Relaxed structures from a DFT study of As(NMe2)3 adsorbed on α-cristobalite SiO2(101) with 4.9 single silanols per nm²

They can include metastable forms and reference structures, such as a clean host or a free molecule. Learned potentials proposed many of the starting structures, and made any amorphous part.

A slab (AsC6H34N3O64Si32), relaxed in r2SCAN+rVV10 with the first 40 atoms held:
140
Lattice="12.8567 0 0 -2.0524 12.6918 0 0 0 29" pbc="T T F"
H 7.08 2.814 5
H 3.353 5.987 5
H -0.375 9.16 5
H 8.755 12.333 5
H 1.73 0.184 5.474
H 10.859 3.357 5.474
H 7.132 6.53 5.474
H 3.405 9.703 5.474
O 5.86 1.102 6.332
O 2.133 4.275 6.332
O 11.262 7.448 6.332
O 7.535 10.621 6.332
Si 6.589 2.542 6.355
Si 2.862 5.715 6.355
Si -0.866 8.888 6.355
Si 8.264 12.061 6.355
Si 2.254 0.294 6.843
O 9.267 0.518 6.773
Si 11.383 3.467 6.843
O 5.539 3.691 6.773
Si 7.656 6.64 6.843
O 1.812 6.864 6.773
Si 3.929 9.813 6.843
O 10.941 10.037 6.773
O 0 2.816 6.898
O 9.129 5.989 6.898
O 5.402 9.162 6.898
O 1.675 12.335 6.898
Si 5.232 0.017 7.345
O 2.383 1.84 7.29
Si 1.505 3.19 7.345
O 11.512 5.013 7.29
Si 10.634 6.363 7.345
O 7.785 8.186 7.29
Si 6.907 9.536 7.345
O 4.058 11.358 7.29
O 7.806 2.577 7.414
O 4.078 5.75 7.414
O 0.351 8.923 7.414
O 9.48 12.096 7.414
Si 9.108 1.72 7.848
O 10.407 2.679 7.862
Si 5.378 4.891 7.852
O 6.679 5.848 7.863
Si 1.649 8.064 7.852
O 2.953 9.018 7.865
Si 10.781 11.238 7.853
O -0.776 12.196 7.863
O 5.248 0.664 8.819
O 1.526 3.831 8.824
O 10.652 7.014 8.821
O 6.893 10.164 8.834
O 8.944 1.141 9.345
O 5.194 4.302 9.346
O 1.436 7.487 9.346
O 10.605 10.669 9.357
O 0.034 2.201 10.246
O 9.137 5.405 10.232
O 1.723 11.697 10.232
Si 4.566 0.42 10.254
Si 0.842 3.606 10.261
Si 9.961 6.799 10.257
O 5.446 8.556 10.331
Si 6.23 9.973 10.295
O 3.541 1.632 10.569
O -0.166 4.825 10.582
O 8.973 8.03 10.586
O 5.231 11.199 10.617
Si 9.39 1.402 10.879
Si 5.648 4.533 10.884
Si 1.914 7.698 10.88
Si 11.067 10.902 10.893
O 3.374 7.061 11.108
O 10.848 0.782 11.195
O 9.524 2.98 11.194
O 7.12 3.93 11.166
O 5.758 6.1 11.233
O 2.043 9.265 11.242
O -0.325 10.295 11.177
O -1.678 12.473 11.246
O 5.71 0.449 11.389
Si 12.401 1.155 11.388
O 1.993 3.609 11.399
Si 8.666 4.335 11.361
O 11.115 6.789 11.393
Si 4.907 7.465 11.408
O 7.415 10.003 11.4
Si 1.234 10.652 11.379
Si 3.322 2.743 11.728
Si -0.414 5.934 11.738
Si 8.735 9.138 11.747
O 8.306 0.669 11.818
O 4.589 3.744 11.825
O 0.85 6.936 11.837
O 10 10.144 11.845
Si 5.006 12.317 11.778
O 8.921 4.995 12.833
O 1.503 11.331 12.838
O -0.186 1.825 12.855
O 5.027 8.034 12.917
H 0.739 1.801 13.144
O 2.989 1.997 13.142
H 9.836 4.957 13.147
O -0.766 5.188 13.146
H 5.893 8.33 13.219
O 8.422 8.41 13.168
H 2.404 11.245 13.181
O 4.798 11.656 13.223
H 3.353 1.112 13.263
H -0.377 4.319 13.293
H 8.727 7.504 13.283
H 6.301 2.518 13.649
H 8.034 12.079 13.688
H 5.431 12.05 13.953
H 6.148 0.966 14.504
C 6.24 2.043 14.64
H 7.345 10.696 14.552
C 7.637 11.745 14.65
As 9.009 1.724 14.866
H 7.411 4.406 14.863
N 6.464 12.55 15.013
H 5.323 2.404 15.116
H 11.677 2.259 15.19
H 8.432 11.81 15.405
N 7.372 2.361 15.509
C 7.408 3.798 15.778
C 11.397 2.254 16.245
H 5.492 11.111 16.183
C 5.914 12.115 16.296
N 9.967 2.075 16.377
H 6.521 4.064 16.361
H 8.291 4.051 16.364
H 7.177 0.104 16.61
H 11.956 1.445 16.736
H 11.717 3.203 16.695
H 6.682 12.077 17.078
H 8.398 1.934 17.744
C 9.482 2.04 17.737
H 9.923 1.21 18.306
H 9.741 2.971 18.26

A slab (AsC6H34N3O64Si32), relaxed in r2SCAN+rVV10 with the first 40 atoms held:
140
Lattice="12.8567 0 0 -2.0524 12.6918 0 0 0 29" pbc="T T F"
H 7.08 2.814 5
H 3.353 5.987 5
H -0.375 9.16 5
H 8.755 12.333 5
H 1.73 0.184 5.474
H 10.859 3.357 5.474
H 7.132 6.53 5.474
H 3.405 9.703 5.474
O 5.86 1.102 6.332
O 2.133 4.275 6.332
O 11.262 7.448 6.332
O 7.535 10.621 6.332
Si 6.589 2.542 6.355
Si 2.862 5.715 6.355
Si -0.866 8.888 6.355
Si 8.264 12.061 6.355
Si 2.254 0.294 6.843
O 9.267 0.518 6.773
Si 11.383 3.467 6.843
O 5.539 3.691 6.773
Si 7.656 6.64 6.843
O 1.812 6.864 6.773
Si 3.929 9.813 6.843
O 10.941 10.037 6.773
O 0 2.816 6.898
O 9.129 5.989 6.898
O 5.402 9.162 6.898
O 1.675 12.335 6.898
Si 5.232 0.017 7.345
O 2.383 1.84 7.29
Si 1.505 3.19 7.345
O 11.512 5.013 7.29
Si 10.634 6.363 7.345
O 7.785 8.186 7.29
Si 6.907 9.536 7.345
O 4.058 11.358 7.29
O 7.806 2.577 7.414
O 4.078 5.75 7.414
O 0.351 8.923 7.414
O 9.48 12.096 7.414
Si 9.107 1.72 7.851
O 10.408 2.677 7.863
Si 5.377 4.892 7.856
O 6.68 5.846 7.864
Si 1.65 8.069 7.861
O 2.958 9.016 7.863
Si 10.774 11.237 7.852
O -0.775 12.187 7.866
O 5.28 0.625 8.835
O 1.53 3.82 8.83
O 10.671 7.003 8.822
O 6.929 10.169 8.825
O 10.512 10.671 9.341
O 8.926 1.158 9.353
O 5.178 4.331 9.361
O 1.452 7.553 9.383
O 0.083 2.128 10.231
O 9.18 5.331 10.2
Si 9.977 6.74 10.245
O 5.462 8.503 10.239
O 1.741 11.649 10.231
Si 4.598 0.361 10.272
Si 0.867 3.547 10.27
Si 6.248 9.922 10.26
O 3.587 1.59 10.56
O -0.156 4.752 10.612
O 8.954 7.945 10.566
O 5.241 11.134 10.593
Si 9.383 1.376 10.891
Si 5.629 4.525 10.905
Si 1.888 7.746 10.935
Si 11.023 10.84 10.868
O -0.365 10.203 11.002
O 7.113 3.944 11.15
O 10.851 0.766 11.157
O 3.367 7.147 11.177
O 9.496 2.942 11.276
O 5.715 6.089 11.307
O -1.708 12.396 11.286
O 5.738 0.374 11.422
Si 12.407 1.105 11.38
O 2.021 3.546 11.404
Si 8.661 4.318 11.363
O 11.123 6.736 11.388
Si 4.92 7.491 11.391
O 1.968 9.286 11.419
O 7.407 9.927 11.39
Si 1.134 10.685 11.398
Si 3.348 2.673 11.738
Si -0.405 5.881 11.746
Si 8.72 9.049 11.727
O 8.318 0.605 11.822
O 4.594 3.705 11.842
O 0.849 6.895 11.845
O 9.993 10.041 11.837
Si 5.038 12.244 11.763
O -0.201 1.808 12.834
O 8.897 5.051 12.807
O 5.162 8.206 12.843
O 1.213 11.52 12.764
H 3.226 0.915 13.095
O 3.046 1.872 13.123
H 9.801 4.999 13.148
O 8.379 8.279 13.126
H 0.711 1.763 13.156
O -0.752 5.156 13.166
H 8.647 7.353 13.189
H 6.075 8.184 13.165
H 4.963 10.542 13.187
O 4.914 11.504 13.2
H -0.427 4.255 13.285
H -1.317 8.554 13.421
H 0.368 8.943 13.716
H 1.305 11.092 13.728
C -0.576 8.716 14.208
H 3.279 9.652 14.345
H -1.135 12.201 14.524
H -0.464 7.768 14.762
H 9.803 9.48 14.764
H 3.241 12.058 14.913
H 2.026 8.63 15.043
N -1.015 9.834 15.028
H 1.671 0.983 15.197
C 2.571 9.565 15.171
N 1.653 10.715 15.152
C 0.999 0.139 15.411
H 3.785 0.106 15.481
H 0.007 0.551 15.631
C 10.515 9.582 15.585
C 2.379 11.925 15.57
H 3.136 9.508 16.109
H 10.464 8.661 16.189
H 10.206 10.423 16.207
As 0.163 10.395 16.363
N -0.574 12.045 16.529
H 2.74 11.857 16.605
H 2.499 0.888 17.581
C 1.737 0.11 17.734
H 0.821 0.603 18.077
H 0.031 12.138 18.529

A slab (AsC6H34N3O64Si32), relaxed in r2SCAN+rVV10 with the first 40 atoms held:
140
Lattice="12.8567 0 0 -2.0524 12.6918 0 0 0 29" pbc="T T F"
H 7.08 2.814 5
H 3.353 5.987 5
H -0.375 9.16 5
H 8.755 12.333 5
H 1.73 0.184 5.474
H 10.859 3.357 5.474
H 7.132 6.53 5.474
H 3.405 9.703 5.474
O 5.86 1.102 6.332
O 2.133 4.275 6.332
O 11.262 7.448 6.332
O 7.535 10.621 6.332
Si 6.589 2.542 6.355
Si 2.862 5.715 6.355
Si -0.866 8.888 6.355
Si 8.264 12.061 6.355
Si 2.254 0.294 6.843
O 9.267 0.518 6.773
Si 11.383 3.467 6.843
O 5.539 3.691 6.773
Si 7.656 6.64 6.843
O 1.812 6.864 6.773
Si 3.929 9.813 6.843
O 10.941 10.037 6.773
O 0 2.816 6.898
O 9.129 5.989 6.898
O 5.402 9.162 6.898
O 1.675 12.335 6.898
Si 5.232 0.017 7.345
O 2.383 1.84 7.29
Si 1.505 3.19 7.345
O 11.512 5.013 7.29
Si 10.634 6.363 7.345
O 7.785 8.186 7.29
Si 6.907 9.536 7.345
O 4.058 11.358 7.29
O 7.806 2.577 7.414
O 4.078 5.75 7.414
O 0.351 8.923 7.414
O 9.48 12.096 7.414
Si 9.108 1.72 7.847
O 10.407 2.679 7.862
Si 5.378 4.891 7.852
O 6.678 5.848 7.863
Si 1.649 8.064 7.852
O 2.953 9.018 7.865
Si 10.781 11.238 7.853
O -0.776 12.195 7.863
O 5.252 0.659 8.822
O 1.527 3.834 8.823
O 10.652 7.015 8.82
O 6.892 10.164 8.834
O 8.947 1.135 9.341
O 5.198 4.301 9.346
O 1.436 7.488 9.346
O 10.6 10.667 9.355
O 0.034 2.203 10.241
O 9.126 5.417 10.232
O 1.721 11.699 10.234
Si 4.57 0.419 10.258
Si 0.842 3.608 10.259
Si 9.96 6.805 10.256
O 5.444 8.563 10.337
Si 6.232 9.978 10.296
O 3.549 1.636 10.569
O -0.165 4.826 10.582
O 8.977 8.04 10.585
O 5.237 11.207 10.619
Si 9.392 1.41 10.873
Si 5.65 4.536 10.885
Si 1.914 7.699 10.88
Si 11.066 10.902 10.89
O 3.374 7.061 11.107
O 10.848 0.787 11.197
O 9.529 2.99 11.172
O 7.12 3.932 11.175
O 5.76 6.105 11.228
O 2.044 9.267 11.244
O -0.326 10.291 11.167
O -1.676 12.474 11.238
O 5.706 0.44 11.401
Si 12.404 1.157 11.384
O 1.994 3.609 11.398
Si 8.667 4.34 11.358
O 11.113 6.788 11.392
Si 4.906 7.467 11.41
O 7.418 10.009 11.4
Si 1.23 10.652 11.377
Si 3.325 2.746 11.727
Si -0.414 5.936 11.736
Si 8.737 9.144 11.748
O 8.301 0.689 11.813
O 4.588 3.751 11.826
O 0.849 6.938 11.837
O 10.002 10.15 11.848
Si 5.013 12.323 11.783
O 8.93 4.991 12.832
O 1.489 11.329 12.84
O -0.177 1.823 12.85
O 5.023 8.03 12.921
H 0.747 1.796 13.139
O 2.991 2.001 13.141
H 9.847 4.956 13.14
O -0.767 5.192 13.146
H 5.882 8.345 13.221
O 8.422 8.414 13.167
H 2.383 11.232 13.195
O 4.831 11.661 13.23
H 3.363 1.12 13.268
H -0.369 4.327 13.299
H 8.732 7.511 13.286
H 8.058 12.128 13.615
H 6.285 2.494 13.676
H 5.468 12.059 13.949
H 6.18 0.945 14.544
H 7.435 10.739 14.518
C 7.705 11.796 14.594
C 6.256 2.025 14.672
As 9.038 1.76 14.841
H 7.379 4.41 14.851
N 6.528 12.577 14.994
H 11.702 2.333 15.126
H 5.344 2.373 15.166
H 8.527 11.888 15.317
N 7.401 2.369 15.511
C 7.416 3.809 15.769
C 11.431 2.36 16.184
H 5.64 11.117 16.203
N 10.014 2.117 16.34
H 8.311 4.085 16.326
C 6.033 12.134 16.296
H 6.542 4.062 16.378
H 7.284 0.101 16.631
H 11.712 3.341 16.591
H 12.032 1.6 16.702
H 6.826 12.126 17.053
H 8.465 1.966 17.728
C 9.543 2.115 17.705
H 9.769 3.074 18.191
H 10.024 1.324 18.297

A slab (AsC6H34N3O64Si32), relaxed in r2SCAN+rVV10 with the first 40 atoms held:
140
Lattice="12.8567 0 0 -2.0524 12.6918 0 0 0 29" pbc="T T F"
H 7.08 2.814 5
H 3.353 5.987 5
H -0.375 9.16 5
H 8.755 12.333 5
H 1.73 0.184 5.474
H 10.859 3.357 5.474
H 7.132 6.53 5.474
H 3.405 9.703 5.474
O 5.86 1.102 6.332
O 2.133 4.275 6.332
O 11.262 7.448 6.332
O 7.535 10.621 6.332
Si 6.589 2.542 6.355
Si 2.862 5.715 6.355
Si -0.866 8.888 6.355
Si 8.264 12.061 6.355
Si 2.254 0.294 6.843
O 9.267 0.518 6.773
Si 11.383 3.467 6.843
O 5.539 3.691 6.773
Si 7.656 6.64 6.843
O 1.812 6.864 6.773
Si 3.929 9.813 6.843
O 10.941 10.037 6.773
O 0 2.816 6.898
O 9.129 5.989 6.898
O 5.402 9.162 6.898
O 1.675 12.335 6.898
Si 5.232 0.017 7.345
O 2.383 1.84 7.29
Si 1.505 3.19 7.345
O 11.512 5.013 7.29
Si 10.634 6.363 7.345
O 7.785 8.186 7.29
Si 6.907 9.536 7.345
O 4.058 11.358 7.29
O 7.806 2.577 7.414
O 4.078 5.75 7.414
O 0.351 8.923 7.414
O 9.48 12.096 7.414
Si 9.104 1.723 7.843
Si 5.378 4.891 7.848
O 10.411 2.672 7.865
O 6.68 5.848 7.863
Si 1.65 8.064 7.854
O 2.953 9.018 7.864
Si 10.779 11.239 7.854
O -0.775 12.193 7.865
O 5.252 0.653 8.825
O 1.532 3.788 8.845
O 10.703 7.015 8.814
O 6.901 10.162 8.839
O 8.88 1.167 9.339
O 5.191 4.297 9.336
O 1.45 7.491 9.351
O 10.58 10.679 9.359
O 9.26 5.294 10.155
Si 10.023 6.721 10.237
O 1.752 11.661 10.229
Si 4.59 0.388 10.269
O 0.129 2.133 10.346
Si 0.919 3.547 10.316
O 5.464 8.517 10.294
Si 6.265 9.923 10.306
O 3.571 1.591 10.621
O -0.106 4.755 10.639
O 8.974 7.903 10.56
O 5.281 11.136 10.702
Si 9.4 1.361 10.853
Si 5.693 4.515 10.86
Si 1.942 7.683 10.884
Si 11.062 10.837 10.897
O 10.86 0.701 11.016
O 7.176 3.908 11.072
O 3.404 7.042 11.1
O -0.313 10.239 11.105
O 5.812 6.082 11.218
O 9.558 2.919 11.276
Si 8.714 4.297 11.314
O 2.068 9.247 11.271
O 5.741 0.386 11.395
Si 12.379 1.084 11.418
O 2.088 3.578 11.43
O 11.158 6.728 11.387
Si 4.942 7.433 11.386
O 7.459 9.891 11.404
Si 1.23 10.623 11.364
O -1.717 12.38 11.369
Si 8.768 9.001 11.73
O 8.338 0.631 11.823
Si 3.416 2.714 11.787
O 4.673 3.732 11.828
Si -0.362 5.893 11.761
O 0.888 6.914 11.841
O 10.039 9.996 11.832
Si 5.036 12.29 11.819
O 8.905 5.065 12.75
O 1.403 11.317 12.831
O 12.529 1.799 12.869
O 5.088 8.018 12.891
H 9.804 5.04 13.108
H 8.653 7.279 13.142
O 8.485 8.231 13.137
O 3.291 2.015 13.241
O -0.709 5.191 13.191
H 5.982 8.186 13.208
H 2.297 11.316 13.198
H 3.11 1.07 13.252
O 4.766 11.688 13.287
H -0.292 4.338 13.362
H 12.339 1.311 13.691
H 7.933 2.417 13.724
H 10.389 3.127 13.864
H 10.331 11.446 13.932
H 5.422 11.776 14.032
H 7.263 10.147 14.068
As 10.021 0.124 14.408
C 8.022 2.065 14.759
H 7.362 1.208 14.884
C 10.275 2.87 14.925
C 10.487 11.739 14.972
N 9.394 1.726 15.143
C 6.968 10.32 15.102
H -1.325 12.05 15.085
N 11.646 0.145 15.332
H 11.265 2.683 15.336
H 6.067 9.732 15.301
N 6.684 11.74 15.304
H 7.668 2.865 15.415
H 9.849 3.735 15.442
H 10.331 10.85 15.599
H 7.77 9.952 15.755
C 11.721 0.479 16.747
C 6.315 12.02 16.687
H 8.326 0.403 16.857
H 5.331 11.589 16.896
H 12.69 0.937 16.973
H 10.93 1.181 17.009
H 7.032 11.583 17.394
H 9.565 12.278 17.378

A slab (AsC6H34N3O64Si32), relaxed in r2SCAN+rVV10 with the first 40 atoms held:
140
Lattice="12.8567 0 0 -2.0524 12.6918 0 0 0 29" pbc="T T F"
H 7.08 2.814 5
H 3.353 5.987 5
H -0.375 9.16 5
H 8.755 12.333 5
H 1.73 0.184 5.474
H 10.859 3.357 5.474
H 7.132 6.53 5.474
H 3.405 9.703 5.474
O 5.86 1.102 6.332
O 2.133 4.275 6.332
O 11.262 7.448 6.332
O 7.535 10.621 6.332
Si 6.589 2.542 6.355
Si 2.862 5.715 6.355
Si -0.866 8.888 6.355
Si 8.264 12.061 6.355
Si 2.254 0.294 6.843
O 9.267 0.518 6.773
Si 11.383 3.467 6.843
O 5.539 3.691 6.773
Si 7.656 6.64 6.843
O 1.812 6.864 6.773
Si 3.929 9.813 6.843
O 10.941 10.037 6.773
O 0 2.816 6.898
O 9.129 5.989 6.898
O 5.402 9.162 6.898
O 1.675 12.335 6.898
Si 5.232 0.017 7.345
O 2.383 1.84 7.29
Si 1.505 3.19 7.345
O 11.512 5.013 7.29
Si 10.634 6.363 7.345
O 7.785 8.186 7.29
Si 6.907 9.536 7.345
O 4.058 11.358 7.29
O 7.806 2.577 7.414
O 4.078 5.75 7.414
O 0.351 8.923 7.414
O 9.48 12.096 7.414
Si 9.101 1.718 7.851
O 10.408 2.669 7.866
Si 5.38 4.893 7.853
O 6.681 5.849 7.863
Si 1.651 8.066 7.855
O 2.954 9.02 7.863
Si 10.779 11.237 7.851
O -0.776 12.193 7.865
O 5.25 0.663 8.822
O 1.529 3.803 8.838
O 10.666 6.999 8.826
O 6.939 10.181 8.821
O 8.861 1.149 9.343
O 10.579 10.655 9.345
O 5.201 4.329 9.355
O 1.463 7.508 9.361
O 9.242 5.306 10.238
O 5.472 8.508 10.211
O 1.738 11.694 10.226
Si 4.583 0.417 10.265
O 0.037 2.195 10.291
Si 0.879 3.58 10.296
Si 10.001 6.737 10.267
Si 6.26 9.922 10.254
O 3.57 1.623 10.616
O -0.111 4.816 10.617
O 8.965 7.931 10.598
O 5.239 11.123 10.591
Si 9.366 1.324 10.869
Si 5.674 4.544 10.89
Si 1.937 7.725 10.897
Si 11.048 10.861 10.881
O 10.836 0.681 11.023
O 7.148 3.935 11.136
O 3.408 7.112 11.143
O -0.332 10.26 11.12
O 9.505 2.881 11.281
O 5.791 6.111 11.27
O 2.053 9.291 11.279
O -1.701 12.425 11.265
O 5.749 0.415 11.385
Si 12.359 1.104 11.36
O 2.034 3.572 11.425
Si 8.701 4.279 11.379
O 11.155 6.775 11.4
Si 4.957 7.487 11.367
O 7.416 9.924 11.386
Si 1.208 10.663 11.365
Si 8.736 9.059 11.74
Si 5.008 12.236 11.747
O 8.337 0.535 11.84
Si 3.379 2.737 11.786
O 4.618 3.775 11.832
Si -0.367 5.932 11.761
O 10.004 10.059 11.826
O 0.886 6.949 11.853
O 12.531 1.771 12.834
O 8.935 4.977 12.835
O 5.186 8.204 12.817
O 1.385 11.375 12.823
O 3.246 2.034 13.236
H 9.839 4.929 13.177
O -0.712 5.211 13.182
H 6.088 8.151 13.163
O 8.392 8.325 13.156
H 4.941 10.576 13.249
H 2.29 11.418 13.163
O 4.667 11.496 13.157
H 3.062 1.089 13.258
H 8.715 7.423 13.271
H -0.267 4.379 13.375
H -0.112 1.133 13.537
H 8.656 12.353 13.589
H -0.528 9.192 13.824
H 7.562 11.014 13.939
H 10.646 9.038 14.379
C 8.241 11.746 14.396
C -1.176 9.116 14.711
H 7.63 12.401 15.035
N 9.292 11.067 15.119
As -1.88 11.801 15.071
H -0.907 8.194 15.237
H 1.06 10.443 15.214
H 0.689 1.836 15.584
N -1.025 10.241 15.625
H 8.186 9.402 15.719
C 0.357 10.387 16.057
C 8.809 10.188 16.162
N 0.525 0.032 16.641
C 0.355 1.469 16.558
H 12.171 1.795 16.716
H 0.63 9.514 16.66
H 9.651 9.714 16.665
H 0.469 11.28 16.669
H 8.204 10.721 16.909
H 0.975 1.958 17.316
H -1.782 11.099 17.927
C -1.927 12.179 17.922
H 9.878 12.394 18.163
H -1.309 12.611 18.717
